Relaxed structures from a DFT study of Mn at the Σ7 (21-30)[0001] symmetric tilt grain boundary in hcp Ru

They can include metastable forms and reference structures, such as a clean host or a free molecule. Learned potentials proposed many of the starting structures, and made any amorphous part.

A periodic cell (MnRu107, net moment 2.2 μB), relaxed in r2SCAN with the first 16 atoms held:
108
Lattice="4.2623 7.1544 0 -4.2623 7.1544 0 0 0 24.4834" pbc="T T T"
Ru 1.066 2.713 0.559
Ru -1.065 4.311 0.594
Ru 1.066 9.867 0.559
Ru -1.065 11.465 0.594
Ru -3.196 7.284 0.99
Ru 1.066 7.285 0.99
Ru -1.065 8.839 1.774
Ru 3.197 8.84 1.774
Ru 1.066 2.329 22.514
Ru 1.066 9.484 22.514
Ru -1.065 6.449 23.426
Ru 3.197 6.448 23.426
Ru 1.066 4.989 23.677
Ru 1.066 12.144 23.677
Ru -1.065 8.812 23.876
Ru 3.197 8.812 23.876
Ru 1.066 4.81 2.076
Ru 1.066 11.964 2.074
Ru -1.065 6.298 2.349
Ru 3.196 6.298 2.349
Ru 1.066 2.227 3.135
Ru 1.066 9.381 3.135
Ru -1.066 3.777 3.307
Ru -1.065 10.931 3.307
Ru -3.196 6.839 3.844
Ru 1.066 6.838 3.849
Ru -1.065 8.354 4.296
Ru 3.198 8.354 4.296
Ru 1.066 4.282 4.785
Ru 1.066 11.436 4.784
Ru -1.064 5.824 5.045
Ru 3.197 5.824 5.045
Ru -3.196 8.868 5.753
Ru 1.066 8.866 5.754
Ru -1.064 3.248 6.001
Ru -1.066 10.402 6.001
Ru -3.197 6.332 6.525
Ru 1.066 6.33 6.535
Ru -1.063 7.849 6.938
Ru 3.196 7.849 6.938
Ru 1.066 3.774 7.467
Ru 1.066 10.933 7.458
Ru -1.061 5.309 7.684
Ru -1.069 12.463 7.685
Ru -3.196 8.38 8.418
Ru 1.066 8.37 8.424
Ru -1.067 2.75 8.68
Ru -1.063 9.904 8.68
Ru -3.196 5.831 9.109
Ru 1.066 5.829 9.158
Ru -1.06 7.338 9.599
Ru 3.192 7.338 9.599
Ru 1.066 3.212 10.16
Ru 1.067 10.375 10.168
Ru -1.087 4.797 10.286
Ru -1.043 11.951 10.285
Ru -3.196 7.89 11.232
Ru 1.067 7.873 11.249
Ru -1.069 2.18 11.453
Ru -1.061 9.335 11.452
Mn 1.066 5.421 11.597
Ru -3.197 5.5 11.62
Ru 1.066 2.902 12.83
Ru -1.1 4.471 12.793
Ru 1.066 10.04 12.845
Ru -1.031 11.625 12.793
Ru -1.065 7.073 13.168
Ru 3.196 7.073 13.17
Ru 1.066 5.505 13.946
Ru -3.196 5.515 14.011
Ru -1.063 2.367 14.305
Ru -1.067 9.521 14.304
Ru 1.066 8.028 14.548
Ru -3.196 8.038 14.553
Ru -1.064 4.947 15.355
Ru -1.066 12.101 15.354
Ru 1.066 3.41 15.522
Ru 1.066 10.556 15.537
Ru -1.063 7.483 16.055
Ru 3.196 7.483 16.055
Ru -3.196 5.967 16.522
Ru 1.067 5.962 16.5
Ru -1.063 2.886 17.003
Ru -1.067 10.04 17.003
Ru -3.196 8.497 17.26
Ru 1.066 8.495 17.259
Ru -1.063 5.447 17.97
Ru 3.195 5.447 17.97
Ru 1.066 3.914 18.221
Ru 1.066 11.068 18.221
Ru -1.065 7.982 18.744
Ru 3.196 7.982 18.744
Ru 1.066 6.457 19.149
Ru -3.196 6.457 19.157
Ru -1.066 3.379 19.679
Ru -1.065 10.533 19.678
Ru 1.066 1.849 19.901
Ru 1.066 9.001 19.902
Ru -1.064 5.922 20.632
Ru 3.196 5.922 20.633
Ru 1.066 4.392 20.91
Ru 1.066 11.547 20.912
Ru -1.064 8.483 21.34
Ru 3.198 8.483 21.34
Ru -3.196 6.963 21.79
Ru 1.066 6.963 21.789
Ru -1.065 3.906 22.398
Ru -1.065 11.06 22.397

A periodic cell (MnRu107, net moment 1.9 μB), relaxed in r2SCAN with the first 16 atoms held:
108
Lattice="4.2623 7.1544 0 -4.2623 7.1544 0 0 0 24.4834" pbc="T T T"
Ru 1.066 2.713 0.559
Ru -1.065 4.311 0.594
Ru 1.066 9.867 0.559
Ru -1.065 11.465 0.594
Ru -3.196 7.284 0.99
Ru 1.066 7.285 0.99
Ru -1.065 8.839 1.774
Ru 3.197 8.84 1.774
Ru 1.066 2.329 22.514
Ru 1.066 9.484 22.514
Ru -1.065 6.449 23.426
Ru 3.197 6.448 23.426
Ru 1.066 4.989 23.677
Ru 1.066 12.144 23.677
Ru -1.065 8.812 23.876
Ru 3.197 8.812 23.876
Ru 1.066 4.814 2.073
Ru 1.066 11.968 2.072
Ru -1.065 6.301 2.343
Ru 3.197 6.301 2.344
Ru 1.066 2.237 3.134
Ru 1.066 9.39 3.134
Ru -1.065 3.784 3.307
Ru -1.065 10.939 3.306
Ru -3.196 6.847 3.838
Ru 1.067 6.848 3.838
Ru -1.065 8.365 4.293
Ru 3.198 8.365 4.293
Ru 1.066 4.294 4.783
Ru 1.066 11.45 4.782
Ru -1.064 5.838 5.043
Ru 3.197 5.838 5.043
Ru -3.196 8.882 5.748
Ru 1.066 8.88 5.748
Ru -1.065 3.262 5.996
Ru -1.065 10.416 5.996
Ru -3.196 6.348 6.525
Ru 1.066 6.348 6.532
Ru -1.065 7.872 6.935
Ru 3.197 7.872 6.935
Ru 1.066 3.794 7.453
Ru 1.066 10.948 7.454
Ru -1.063 5.324 7.682
Ru -1.067 12.479 7.682
Ru -3.196 8.403 8.416
Ru 1.066 8.4 8.415
Ru -1.063 2.777 8.686
Ru -1.067 9.931 8.686
Ru -3.195 5.841 9.111
Ru 1.067 5.838 9.135
Ru -1.063 7.359 9.573
Ru 3.196 7.359 9.573
Ru 1.067 3.275 10.175
Ru 1.067 10.42 10.162
Ru -1.066 4.833 10.288
Ru -1.064 11.987 10.288
Ru -3.196 7.899 11.209
Ru 1.067 7.871 11.2
Ru -1.065 2.189 11.44
Ru -1.065 9.344 11.44
Ru -3.196 5.523 11.63
Ru 1.066 5.496 11.687
Ru 1.067 2.896 12.843
Ru -1.102 4.46 12.813
Ru 1.067 10.021 12.831
Ru -1.027 11.615 12.813
Ru -1.082 7.05 13.203
Ru 3.212 7.049 13.203
Ru -3.196 5.487 14.015
Mn 1.066 5.515 14.042
Ru -1.065 2.355 14.302
Ru -1.064 9.509 14.302
Ru -3.197 8.029 14.553
Ru 1.066 8.017 14.557
Ru -1.07 4.917 15.361
Ru -1.06 12.072 15.36
Ru 1.066 3.35 15.544
Ru 1.066 10.52 15.544
Ru -1.06 7.463 16.052
Ru 3.193 7.463 16.052
Ru 1.066 5.95 16.509
Ru -3.196 5.953 16.525
Ru -1.065 2.866 17.013
Ru -1.065 10.02 17.013
Ru -3.196 8.485 17.259
Ru 1.066 8.473 17.26
Ru -1.064 5.435 17.974
Ru 3.196 5.435 17.975
Ru 1.066 3.9 18.217
Ru 1.066 11.056 18.221
Ru -1.066 7.966 18.75
Ru 3.197 7.966 18.75
Ru -3.196 6.444 19.161
Ru 1.066 6.441 19.155
Ru -1.065 3.368 19.68
Ru -1.065 10.523 19.68
Ru 1.066 1.837 19.906
Ru 1.066 8.991 19.905
Ru -1.065 5.913 20.636
Ru 3.197 5.913 20.636
Ru 1.066 4.385 20.914
Ru 1.066 11.539 20.914
Ru -1.065 8.476 21.343
Ru 3.198 8.476 21.342
Ru -3.196 6.959 21.79
Ru 1.066 6.958 21.787
Ru -1.065 3.903 22.401
Ru -1.065 11.057 22.401

A periodic cell (MnRu107, net moment 1.7 μB), relaxed in r2SCAN with the first 16 atoms held:
108
Lattice="4.2623 7.1544 0 -4.2623 7.1544 0 0 0 24.4834" pbc="T T T"
Ru 1.066 2.713 0.559
Ru -1.065 4.311 0.594
Ru 1.066 9.867 0.559
Ru -1.065 11.465 0.594
Ru -3.196 7.284 0.99
Ru 1.066 7.285 0.99
Ru -1.065 8.839 1.774
Ru 3.197 8.84 1.774
Ru 1.066 2.329 22.514
Ru 1.066 9.484 22.514
Ru -1.065 6.449 23.426
Ru 3.197 6.448 23.426
Ru 1.066 4.989 23.677
Ru 1.066 12.144 23.677
Ru -1.065 8.812 23.876
Ru 3.197 8.812 23.876
Ru 1.067 4.813 2.072
Ru 1.067 11.967 2.072
Ru -1.065 6.301 2.343
Ru 3.198 6.301 2.343
Ru 1.067 2.235 3.132
Ru 1.067 9.39 3.132
Ru -1.065 3.783 3.306
Ru -1.064 10.937 3.307
Ru -3.196 6.846 3.838
Ru 1.068 6.846 3.838
Ru -1.064 8.364 4.292
Ru 3.199 8.364 4.291
Ru 1.067 4.293 4.781
Ru 1.068 11.448 4.781
Ru -1.063 5.837 5.04
Ru 3.199 5.836 5.045
Ru -3.195 8.88 5.745
Ru 1.068 8.88 5.746
Ru -1.063 3.26 5.995
Ru -1.063 10.415 5.995
Ru -3.195 6.346 6.526
Ru 1.067 6.346 6.526
Ru -1.063 7.87 6.932
Ru 3.199 7.87 6.932
Ru 1.069 3.792 7.453
Ru 1.066 10.946 7.453
Ru -1.063 5.321 7.676
Ru -1.063 12.475 7.687
Ru -3.196 8.401 8.409
Ru 1.069 8.401 8.409
Ru -1.063 2.773 8.686
Ru -1.063 9.93 8.692
Ru -3.199 5.842 9.114
Ru 1.074 5.841 9.114
Ru -1.063 7.358 9.568
Ru 3.199 7.364 9.57
Ru 1.069 3.266 10.171
Ru 1.067 10.42 10.172
Ru -1.063 4.836 10.274
Ru -1.063 11.979 10.315
Ru -3.199 7.882 11.194
Ru 1.073 7.882 11.194
Ru -1.063 2.189 11.431
Ru -1.063 9.33 11.414
Ru -3.179 5.502 11.638
Ru 1.052 5.501 11.638
Ru 1.062 2.87 12.838
Ru -1.064 4.459 12.806
Ru 1.074 10.024 12.838
Mn -1.064 11.592 12.804
Ru -1.064 7.063 13.186
Ru 3.198 7.066 13.191
Ru -3.169 5.486 14.009
Ru 1.04 5.486 14.009
Ru -1.063 2.334 14.311
Ru -1.064 9.498 14.334
Ru -3.196 8.014 14.561
Ru 1.067 8.014 14.561
Ru -1.064 12.078 15.334
Ru -1.064 4.926 15.379
Ru 1.068 3.383 15.531
Ru 1.066 10.538 15.531
Ru -1.064 7.473 16.057
Ru 3.198 7.468 16.052
Ru -3.198 5.951 16.524
Ru 1.07 5.951 16.524
Ru -1.064 2.87 17.008
Ru -1.064 10.025 17.001
Ru -3.198 8.481 17.267
Ru 1.071 8.481 17.267
Ru -1.064 5.434 17.98
Ru 3.198 5.434 17.969
Ru 1.068 3.901 18.225
Ru 1.066 11.056 18.225
Ru -1.065 7.969 18.75
Ru 3.198 7.969 18.752
Ru -3.196 6.447 19.158
Ru 1.067 6.447 19.157
Ru -1.065 3.369 19.683
Ru -1.065 10.525 19.684
Ru 1.067 1.838 19.907
Ru 1.066 8.992 19.907
Ru -1.065 5.917 20.637
Ru 3.197 5.915 20.631
Ru 1.066 4.388 20.913
Ru 1.067 11.542 20.913
Ru -1.064 8.477 21.343
Ru 3.198 8.478 21.343
Ru -3.197 6.959 21.791
Ru 1.068 6.959 21.791
Ru -1.065 3.904 22.399
Ru -1.065 11.058 22.398

A periodic cell (MnRu107, net moment 1.8 μB), relaxed in r2SCAN with the first 16 atoms held:
108
Lattice="4.2623 7.1544 0 -4.2623 7.1544 0 0 0 24.4834" pbc="T T T"
Ru 1.066 2.713 0.559
Ru -1.065 4.311 0.594
Ru 1.066 9.867 0.559
Ru -1.065 11.465 0.594
Ru -3.196 7.284 0.99
Ru 1.066 7.285 0.99
Ru -1.065 8.839 1.774
Ru 3.197 8.84 1.774
Ru 1.066 2.329 22.514
Ru 1.066 9.484 22.514
Ru -1.065 6.449 23.426
Ru 3.197 6.448 23.426
Ru 1.066 4.989 23.677
Ru 1.066 12.144 23.677
Ru -1.065 8.812 23.876
Ru 3.197 8.812 23.876
Ru 1.066 4.814 2.071
Ru 1.066 11.968 2.071
Ru -1.065 6.301 2.342
Ru 3.197 6.302 2.342
Ru 1.066 2.237 3.131
Ru 1.066 9.391 3.131
Ru -1.065 3.785 3.304
Ru -1.065 10.939 3.304
Ru -3.196 6.849 3.835
Ru 1.066 6.848 3.835
Ru -1.065 8.366 4.29
Ru 3.197 8.366 4.291
Ru 1.066 4.295 4.779
Ru 1.066 11.45 4.779
Ru -1.065 5.838 5.038
Ru 3.197 5.838 5.037
Ru -3.197 8.882 5.745
Ru 1.066 8.883 5.745
Ru -1.065 3.263 5.993
Ru -1.065 10.417 5.994
Ru -3.197 6.349 6.523
Ru 1.066 6.349 6.523
Ru -1.065 7.873 6.929
Ru 3.197 7.873 6.931
Ru 1.065 3.795 7.45
Ru 1.066 10.949 7.45
Ru -1.065 5.326 7.677
Ru -1.065 12.48 7.68
Ru -3.197 8.404 8.406
Ru 1.066 8.404 8.406
Ru -1.065 2.779 8.681
Ru -1.065 9.932 8.681
Ru -3.195 5.844 9.113
Ru 1.065 5.844 9.113
Ru -1.065 7.361 9.562
Ru 3.197 7.361 9.566
Ru 1.065 3.267 10.165
Ru 1.067 10.421 10.165
Ru -1.066 4.836 10.282
Ru -1.065 11.981 10.282
Ru -3.195 7.882 11.191
Ru 1.065 7.882 11.191
Ru -1.065 2.186 11.444
Ru -1.065 9.346 11.436
Ru -3.213 5.512 11.644
Ru 1.082 5.512 11.644
Ru 1.069 2.872 12.839
Ru -1.065 4.466 12.807
Ru 1.064 10.027 12.839
Ru -1.066 11.627 12.836
Ru 3.197 7.048 13.201
Ru -1.066 7.054 13.226
Ru -3.186 5.489 14.028
Ru 1.056 5.489 14.028
Ru -1.065 2.347 14.293
Ru -1.065 9.503 14.305
Ru -3.193 8.023 14.567
Ru 1.062 8.023 14.567
Ru -1.065 4.923 15.38
Mn -1.065 12.081 15.382
Ru 1.057 3.38 15.542
Ru 1.074 10.535 15.542
Ru 3.197 7.475 16.046
Ru -1.065 7.476 16.066
Ru -3.185 5.949 16.529
Ru 1.055 5.949 16.529
Ru -1.065 2.854 17.014
Ru -1.065 10.014 17.019
Ru -3.198 8.476 17.272
Ru 1.069 8.476 17.272
Ru -1.065 5.433 17.987
Ru 3.197 5.431 17.974
Ru 1.067 3.902 18.225
Ru 1.066 11.057 18.225
Ru -1.066 7.975 18.747
Ru 3.197 7.965 18.751
Ru -3.196 6.445 19.165
Ru 1.066 6.445 19.165
Ru -1.065 3.37 19.681
Ru -1.065 10.524 19.68
Ru 1.065 1.838 19.909
Ru 1.067 8.992 19.909
Ru -1.065 5.912 20.643
Ru 3.197 5.913 20.633
Ru 1.066 4.386 20.916
Ru 1.066 11.54 20.916
Ru -1.065 8.473 21.345
Ru 3.198 8.474 21.345
Ru -3.197 6.958 21.794
Ru 1.066 6.958 21.794
Ru -1.065 3.901 22.402
Ru -1.065 11.057 22.402

A periodic cell (MnRu107, net moment 1.8 μB), relaxed in r2SCAN with the first 16 atoms held:
108
Lattice="4.2623 7.1544 0 -4.2623 7.1544 0 0 0 24.4834" pbc="T T T"
Ru 1.066 2.713 0.559
Ru -1.065 4.311 0.594
Ru 1.066 9.867 0.559
Ru -1.065 11.465 0.594
Ru -3.196 7.284 0.99
Ru 1.066 7.285 0.99
Ru -1.065 8.839 1.774
Ru 3.197 8.84 1.774
Ru 1.066 2.329 22.514
Ru 1.066 9.484 22.514
Ru -1.065 6.449 23.426
Ru 3.197 6.448 23.426
Ru 1.066 4.989 23.677
Ru 1.066 12.144 23.677
Ru -1.065 8.812 23.876
Ru 3.197 8.812 23.876
Ru 1.066 4.812 2.072
Ru 1.067 11.966 2.072
Ru -1.065 6.3 2.345
Ru 3.197 6.3 2.347
Ru 1.067 2.228 3.13
Ru 1.065 9.383 3.13
Ru -1.065 3.778 3.303
Ru -1.066 10.933 3.302
Ru -3.196 6.841 3.84
Ru 1.067 6.841 3.84
Ru -1.065 8.356 4.29
Ru 3.198 8.356 4.289
Ru 1.067 4.287 4.779
Ru 1.065 11.441 4.779
Ru -1.065 5.827 5.036
Ru 3.197 5.828 5.043
Ru -3.199 8.873 5.744
Ru 1.069 8.873 5.744
Ru -1.065 3.255 5.995
Ru -1.065 10.41 5.998
Ru -3.197 6.337 6.521
Ru 1.066 6.337 6.521
Ru -1.065 7.868 6.935
Ru 3.197 7.86 6.936
Ru 1.068 3.786 7.454
Ru 1.064 10.94 7.454
Ru -1.065 5.311 7.667
Ru -1.065 12.464 7.691
Ru -3.196 8.386 8.404
Ru 1.065 8.386 8.404
Ru -1.065 2.745 8.672
Ru -1.065 9.902 8.658
Ru -3.183 5.832 9.11
Ru 1.055 5.832 9.11
Ru -1.065 7.354 9.574
Ru 3.197 7.371 9.58
Ru 1.064 3.259 10.161
Ru 1.068 10.414 10.161
Ru -1.065 4.813 10.262
Mn -1.065 11.956 10.267
Ru -3.194 7.888 11.2
Ru 1.064 7.888 11.2
Ru -1.065 9.324 11.444
Ru -1.065 2.184 11.453
Ru -3.173 5.507 11.625
Ru 1.04 5.507 11.625
Ru 1.067 2.87 12.833
Ru -1.065 4.47 12.801
Ru 1.066 10.024 12.833
Ru -1.066 11.625 12.766
Ru -1.066 7.049 13.213
Ru 3.197 7.048 13.207
Ru -3.211 5.486 14.007
Ru 1.081 5.486 14.007
Ru -1.065 2.363 14.303
Ru -1.065 9.514 14.302
Ru -3.2 8.026 14.57
Ru 1.069 8.026 14.57
Ru -1.065 4.936 15.365
Ru -1.065 12.085 15.363
Ru 1.066 3.389 15.538
Ru 1.065 10.543 15.538
Ru -1.065 7.478 16.063
Ru 3.197 7.478 16.068
Ru -3.195 5.96 16.523
Ru 1.066 5.96 16.523
Ru -1.065 2.876 17.011
Ru -1.065 10.03 17.012
Ru -3.196 8.487 17.269
Ru 1.067 8.487 17.269
Ru -1.065 5.443 17.977
Ru 3.197 5.442 17.974
Ru 1.066 3.908 18.227
Ru 1.066 11.062 18.227
Ru -1.065 7.975 18.752
Ru 3.197 7.976 18.752
Ru -3.197 6.451 19.161
Ru 1.067 6.451 19.161
Ru -1.065 3.375 19.683
Ru -1.065 10.529 19.682
Ru 1.066 1.844 19.907
Ru 1.066 8.998 19.907
Ru -1.065 5.919 20.639
Ru 3.197 5.918 20.64
Ru 1.066 4.389 20.915
Ru 1.066 11.544 20.915
Ru -1.065 8.48 21.344
Ru 3.198 8.479 21.344
Ru -3.196 6.962 21.794
Ru 1.066 6.962 21.794
Ru -1.065 3.904 22.4
Ru -1.065 11.058 22.4

A periodic cell (MnRu107, net moment 3.4 μB), relaxed in r2SCAN with the first 16 atoms held:
108
Lattice="4.2623 7.1544 0 -4.2623 7.1544 0 0 0 24.4834" pbc="T T T"
Ru 1.066 2.713 0.559
Ru -1.065 4.311 0.594
Ru 1.066 9.867 0.559
Ru -1.065 11.465 0.594
Ru -3.196 7.284 0.99
Ru 1.066 7.285 0.99
Ru -1.065 8.839 1.774
Ru 3.197 8.84 1.774
Ru 1.066 2.329 22.514
Ru 1.066 9.484 22.514
Ru -1.065 6.449 23.426
Ru 3.197 6.448 23.426
Ru 1.066 4.989 23.677
Ru 1.066 12.144 23.677
Ru -1.065 8.812 23.876
Ru 3.197 8.812 23.876
Ru 1.066 4.816 2.066
Ru 1.066 11.97 2.066
Ru -1.065 6.303 2.335
Ru 3.197 6.302 2.337
Ru 1.066 2.239 3.126
Ru 1.066 9.393 3.126
Ru -1.065 3.787 3.299
Ru -1.066 10.941 3.299
Ru -3.196 6.851 3.828
Ru 1.066 6.851 3.828
Ru -1.065 8.368 4.284
Ru 3.198 8.367 4.284
Ru 1.067 4.3 4.77
Ru 1.066 11.455 4.77
Ru -1.065 5.841 5.029
Ru 3.198 5.841 5.03
Ru -3.196 8.888 5.733
Ru 1.066 8.888 5.733
Ru -1.065 3.269 5.976
Ru -1.065 10.422 5.981
Ru -3.197 6.354 6.513
Ru 1.066 6.354 6.513
Ru -1.065 7.879 6.918
Ru 3.197 7.877 6.914
Ru 1.066 3.798 7.437
Ru 1.065 10.952 7.437
Ru -1.065 5.331 7.665
Ru -1.065 12.484 7.669
Ru -3.196 8.408 8.393
Ru 1.066 8.408 8.393
Ru -1.065 2.781 8.668
Ru -1.065 9.94 8.669
Ru -3.197 5.848 9.102
Ru 1.068 5.848 9.102
Ru -1.065 7.362 9.538
Ru 3.197 7.365 9.537
Ru 1.078 3.282 10.141
Ru 1.055 10.436 10.141
Ru -1.066 4.827 10.264
Ru -1.066 12 10.288
Ru -3.177 7.874 11.144
Ru 1.048 7.875 11.143
Ru -1.065 2.243 11.356
Ru -1.066 9.366 11.428
Ru -3.185 5.512 11.633
Ru 1.053 5.512 11.632
Ru 1.051 2.84 12.833
Ru -1.065 4.444 12.802
Ru 1.082 9.994 12.833
Ru -1.065 11.624 12.823
Mn 3.197 7.131 12.942
Ru -1.065 7.026 13.225
Ru -3.171 5.485 14.025
Ru 1.041 5.485 14.025
Ru -1.065 2.328 14.329
Ru -1.065 9.5 14.306
Ru -3.18 7.981 14.593
Ru 1.049 7.98 14.593
Ru -1.065 4.907 15.379
Ru -1.065 12.078 15.382
Ru 1.069 3.369 15.549
Ru 1.063 10.524 15.55
Ru 3.197 7.444 16.137
Ru -1.065 7.458 16.084
Ru -3.19 5.943 16.54
Ru 1.06 5.942 16.54
Ru -1.065 2.856 17.018
Ru -1.065 10.026 17.014
Ru -3.192 8.478 17.28
Ru 1.062 8.478 17.281
Ru -1.065 5.429 17.992
Ru 3.197 5.426 17.996
Ru 1.064 3.892 18.237
Ru 1.068 11.047 18.237
Ru -1.066 7.964 18.764
Ru 3.197 7.964 18.753
Ru -3.193 6.441 19.172
Ru 1.063 6.441 19.172
Ru -1.065 3.366 19.695
Ru -1.066 10.518 19.693
Ru 1.065 1.833 19.916
Ru 1.067 8.987 19.916
Ru -1.065 5.913 20.647
Ru 3.197 5.913 20.648
Ru 1.067 4.385 20.921
Ru 1.065 11.539 20.921
Ru -1.065 8.474 21.351
Ru 3.197 8.471 21.351
Ru -3.196 6.958 21.8
Ru 1.066 6.958 21.8
Ru -1.065 3.902 22.402
Ru -1.065 11.056 22.403

A slab (MnRu107, net moment 8.1 μB), relaxed in r2SCAN with the first 16 atoms held:
108
Lattice="4.2623 7.1544 0 -4.2623 7.1544 0 0 0 36.46" pbc="T T F"
Ru 1.067 2.347 16.278
Ru 1.067 9.502 16.278
Ru -1.064 6.462 17.182
Ru 3.198 6.462 17.182
Ru 1.067 4.999 17.436
Ru 1.067 12.153 17.436
Ru -1.064 8.826 17.639
Ru 3.198 8.826 17.639
Ru 1.067 2.718 18.807
Ru -1.064 4.32 18.838
Ru 1.067 9.873 18.807
Ru -1.064 11.473 18.838
Ru -3.195 7.293 19.244
Ru 1.067 7.293 19.244
Ru -1.064 8.841 20.022
Ru 3.198 8.842 20.022
Ru -1.064 4.442 6.503
Ru -1.064 11.597 6.503
Ru 1.067 2.882 6.757
Ru 1.067 10.037 6.757
Ru -1.064 6.93 7.323
Ru 3.198 6.93 7.323
Ru -3.195 5.443 7.581
Ru 1.067 5.443 7.581
Ru -1.064 2.341 8.142
Ru -1.064 9.495 8.142
Ru -3.195 8.003 8.432
Ru 1.067 8.003 8.432
Ru -1.064 4.934 9.027
Ru -1.064 12.088 9.027
Ru 1.067 3.41 9.303
Ru 1.067 10.564 9.303
Ru -1.064 7.469 9.898
Ru 3.198 7.469 9.898
Ru -3.195 5.951 10.221
Ru 1.067 5.951 10.221
Ru -1.064 2.875 10.799
Ru -1.064 10.03 10.799
Ru -3.195 8.494 11.066
Ru 1.067 8.494 11.066
Ru -1.064 5.438 11.723
Ru 3.198 5.438 11.723
Ru 1.067 3.908 11.99
Ru 1.067 11.062 11.99
Ru -1.064 7.978 12.538
Ru 3.198 7.978 12.538
Ru -3.195 6.455 12.91
Ru 1.067 6.455 12.91
Ru -1.064 3.386 13.449
Ru -1.064 10.541 13.449
Ru 1.067 1.853 13.683
Ru 1.067 9.008 13.683
Ru -1.064 5.928 14.39
Ru 3.198 5.928 14.39
Ru 1.067 4.403 14.683
Ru 1.067 11.557 14.684
Ru -1.064 8.488 15.117
Ru 3.198 8.488 15.116
Ru -3.195 6.971 15.552
Ru 1.067 6.971 15.552
Ru -1.064 3.915 16.167
Ru -1.064 11.07 16.167
Ru 1.067 4.814 20.319
Ru 1.067 11.97 20.316
Ru -1.064 6.303 20.599
Ru 3.197 6.303 20.599
Ru 1.067 2.236 21.374
Ru 1.067 9.392 21.374
Ru -1.065 3.786 21.544
Ru -1.064 10.94 21.544
Ru -3.195 6.847 22.093
Ru 1.067 6.846 22.097
Ru -1.063 8.362 22.531
Ru 3.197 8.362 22.531
Ru 1.067 4.296 23.022
Ru 1.067 11.449 23.024
Ru -1.062 5.835 23.304
Ru 3.196 5.835 23.304
Ru -3.195 8.88 23.975
Ru 1.067 8.879 23.979
Ru -1.062 3.268 24.223
Ru -1.066 10.422 24.223
Ru -3.195 6.34 24.782
Ru 1.067 6.334 24.801
Ru -1.067 7.859 25.15
Ru 3.2 7.859 25.15
Ru 1.067 3.785 25.7
Ru 1.067 10.944 25.686
Ru -1.064 5.31 25.967
Ru -1.065 12.465 25.967
Ru -3.195 8.408 26.616
Ru 1.067 8.397 26.617
Ru -1.065 2.783 26.897
Ru -1.063 9.937 26.897
Ru -3.195 5.84 27.433
Ru 1.067 5.855 27.441
Ru -1.066 7.342 27.795
Ru 3.2 7.342 27.795
Ru 1.067 3.288 28.352
Ru 1.067 10.428 28.359
Ru -1.105 4.792 28.622
Ru -1.024 11.946 28.622
Ru -3.195 7.721 29.215
Ru 1.067 7.849 29.189
Ru -1.035 2.23 29.422
Ru -1.094 9.385 29.422
Mn 1.067 5.402 30.044
Ru -3.195 5.472 29.955

A slab (MnRu107, net moment 7.6 μB), relaxed in r2SCAN with the first 16 atoms held:
108
Lattice="4.2623 7.1544 0 -4.2623 7.1544 0 0 0 36.46" pbc="T T F"
Ru 1.067 2.347 16.278
Ru 1.067 9.502 16.278
Ru -1.064 6.462 17.182
Ru 3.198 6.462 17.182
Ru 1.067 4.999 17.436
Ru 1.067 12.153 17.436
Ru -1.064 8.826 17.639
Ru 3.198 8.826 17.639
Ru 1.067 2.718 18.807
Ru -1.064 4.32 18.838
Ru 1.067 9.873 18.807
Ru -1.064 11.473 18.838
Ru -3.195 7.293 19.244
Ru 1.067 7.293 19.244
Ru -1.064 8.841 20.022
Ru 3.198 8.842 20.022
Ru -1.064 4.443 6.503
Ru -1.064 11.597 6.503
Ru 1.067 2.882 6.756
Ru 1.067 10.037 6.756
Ru -1.064 6.93 7.322
Ru 3.198 6.93 7.322
Ru -3.195 5.443 7.58
Ru 1.067 5.443 7.58
Ru -1.064 2.341 8.142
Ru -1.064 9.495 8.142
Ru -3.195 8.004 8.432
Ru 1.067 8.004 8.432
Ru -1.064 4.934 9.027
Ru -1.064 12.088 9.027
Ru 1.067 3.41 9.303
Ru 1.067 10.565 9.303
Ru -1.064 7.469 9.898
Ru 3.198 7.469 9.898
Ru -3.195 5.951 10.221
Ru 1.067 5.951 10.221
Ru -1.064 2.876 10.798
Ru -1.064 10.03 10.798
Ru -3.195 8.494 11.066
Ru 1.067 8.494 11.066
Ru -1.064 5.438 11.723
Ru 3.198 5.438 11.723
Ru 1.067 3.908 11.99
Ru 1.067 11.063 11.99
Ru -1.064 7.979 12.538
Ru 3.198 7.979 12.538
Ru -3.195 6.455 12.91
Ru 1.067 6.455 12.91
Ru -1.064 3.386 13.449
Ru -1.064 10.541 13.449
Ru 1.067 1.854 13.682
Ru 1.067 9.008 13.682
Ru -1.064 5.929 14.391
Ru 3.198 5.928 14.39
Ru 1.067 4.403 14.684
Ru 1.067 11.557 14.684
Ru -1.064 8.489 15.116
Ru 3.198 8.488 15.116
Ru -3.195 6.971 15.552
Ru 1.067 6.971 15.552
Ru -1.064 3.916 16.169
Ru -1.064 11.071 16.168
Ru 1.068 4.814 20.319
Ru 1.066 11.969 20.319
Ru -1.064 6.302 20.596
Ru 3.198 6.301 20.599
Ru 1.067 2.237 21.375
Ru 1.067 9.391 21.375
Ru -1.064 3.785 21.548
Ru -1.064 10.937 21.552
Ru -3.194 6.845 22.09
Ru 1.065 6.845 22.09
Ru -1.064 8.364 22.529
Ru 3.198 8.362 22.529
Ru 1.068 4.296 23.028
Ru 1.066 11.45 23.028
Ru -1.064 5.834 23.302
Ru 3.198 5.836 23.3
Ru -3.196 8.878 23.977
Ru 1.068 8.878 23.977
Ru -1.064 3.266 24.23
Ru -1.064 10.418 24.241
Ru -3.197 6.338 24.778
Ru 1.069 6.338 24.778
Ru 3.198 7.866 25.145
Ru -1.064 7.86 25.155
Ru 1.064 3.783 25.702
Ru 1.069 10.938 25.702
Ru -1.064 5.313 25.971
Ru -1.064 12.461 25.967
Ru -3.194 8.414 26.615
Ru 1.065 8.414 26.615
Ru -1.064 2.78 26.91
Ru -1.064 9.933 26.876
Ru -3.182 5.83 27.432
Ru 1.053 5.83 27.432
Ru -1.064 7.342 27.785
Ru 3.198 7.328 27.768
Ru 1.059 3.276 28.363
Ru 1.074 10.431 28.363
Ru -1.064 11.986 28.641
Ru -1.064 4.812 28.661
Ru -3.256 7.727 29.184
Ru 1.127 7.727 29.184
Ru -1.065 2.229 29.45
Mn -1.065 9.357 29.522
Ru -3.207 5.501 29.949
Ru 1.079 5.501 29.949
